Relaxed surfaces of Al3Re5 (P4/nmm)

Miller indices refer to the conventional cell with roughly a = 3.0 Å, c = 25.4 Å. A slab's termination, or an adsorbate's site, needn't be the most stable one. Unless it was free, the lattice is the bulk crystal's, which may come from another functional.

A (001) slab (6 Al and 10 Re atoms), relaxed in r2SCAN:
16
Lattice="2.9996 0 0 0 2.9996 0 0 0 38.1045" pbc="T T F"
Al 2.25 2.25 7.297
Re 0.75 0.75 8.729
Re 2.25 2.25 10.316
Al 0.75 0.75 11.921
Re 2.25 2.25 13.531
Re 0.75 0.75 15.066
Al 2.25 2.25 16.675
Re 0.75 0.75 18.285
Re 2.25 2.25 19.819
Al 0.75 0.75 21.43
Re 2.25 2.25 23.038
Re 0.75 0.75 24.573
Al 2.25 2.25 26.183
Re 0.75 0.75 27.788
Re 2.25 2.25 29.376
Al 0.75 0.75 30.808
